Relaxed crystal structures

NaCu2O2(SO4)2 (C2/m), relaxed in r2SCAN:
{"group": "C2/m", "cell": {"a": 8.727, "b": 5.938, "c": 7.933, "beta": 120.3}, "sites": [["Na", "2a", 0, 0, 0], ["Cu", "4f", 0.25, 0.25, 0.5], ["S", "4i", 0.423, 0, 0.2056], ["O", "4i", 0.1629, 0, 0.543], ["O", "4i", 0.3037, 0, -0.0025], ["O", "4i", 0.3306, 0, 0.3164], ["O", "8j", 0.04, 0.2922, 0.2568]]}

NaLaTc2O6 (Pmn21), relaxed in r2SCAN:
{"group": "Pmn2_1", "cell": {"a": 7.812, "b": 5.54, "c": 5.509}, "sites": [["Na", "2a", 0, 0.7833, 0.996], ["La", "2a", 0, 0.2821, 0.5086], ["Tc", "4b", 0.2492, 0.7518, 0.5024], ["O", "2a", 0, 0.2343, 0.0752], ["O", "2a", 0, 0.7374, 0.4271], ["O", "4b", 0.212, 0.0368, 0.715], ["O", "4b", 0.2113, 0.5362, 0.7896]]}

NaLaRe2O6 (Pmn21), relaxed in r2SCAN:
{"group": "Pmn2_1", "cell": {"a": 7.835, "b": 5.55, "c": 5.53}, "sites": [["Na", "2a", 0, 0.783, 0.997], ["La", "2a", 0, 0.2813, 0.5088], ["Re", "4b", 0.2491, 0.7512, 0.5031], ["O", "2a", 0, 0.2345, 0.0753], ["O", "2a", 0, 0.739, 0.4276], ["O", "4b", 0.2124, 0.0364, 0.7163], ["O", "4b", 0.2115, 0.5366, 0.7906]]}

NaAcRe2O6 (Pmn21), relaxed in r2SCAN:
{"group": "Pmn2_1", "cell": {"a": 7.906, "b": 5.587, "c": 5.611}, "sites": [["Na", "2a", 0, 0.7688, 0.998], ["Ac", "2a", 0, 0.263, 0.5044], ["Re", "4b", 0.2496, 0.7503, 0.5022], ["O", "2a", 0, 0.2423, 0.0527], ["O", "2a", 0, 0.7468, 0.4395], ["O", "4b", 0.2229, 0.0201, 0.7323], ["O", "4b", 0.2186, 0.5258, 0.7781]]}

NaMoO2 (C2/m), relaxed in r2SCAN:
{"group": "C2/m", "cell": {"a": 5.025, "b": 3.204, "c": 5.866, "beta": 109.06}, "sites": [["Na", "2a", 0, 0, 0], ["Mo", "2d", 0, 0.5, 0.5], ["O", "4i", 0.2321, 0, 0.7186]]}

NaMoO2 (R-3m), no spin, relaxed in r2SCAN:
{"group": "R-3m", "cell": {"a": 2.837, "c": 17.683}, "sites": [["Na", "3a", 0, 0, 0], ["Mo", "3b", 0, 0, 0.5], ["O", "6c", 0, 0, 0.2436]]}

NaAcRe2O6 (Pmma), relaxed in r2SCAN:
{"group": "Pmma", "cell": {"a": 5.616, "b": 7.898, "c": 5.655}, "sites": [["Na", "2e", 0.25, 0, 0.2384], ["Ac", "2f", 0.25, 0.5, 0.2487], ["Re", "4k", 0.25, 0.2391, 0.7496], ["O", "2e", 0.25, 0, 0.6911], ["O", "2f", 0.25, 0.5, 0.7967], ["O", "4g", 0, 0.23, 0], ["O", "4h", 0, 0.2867, 0.5]]}

NaAcRe2O6 (Cmcm), relaxed in r2SCAN:
{"group": "Cmcm", "cell": {"a": 7.883, "b": 7.94, "c": 7.974}, "sites": [["Na", "4c", 0, 0.005, 0.25], ["Ac", "4c", 0, 0.5045, 0.25], ["Re", "8d", 0.25, 0.25, 0], ["O", "8e", 0.2836, 0, 0], ["O", "8f", 0, 0.2326, 0.5398], ["O", "8g", 0.2115, 0.2417, 0.25]]}
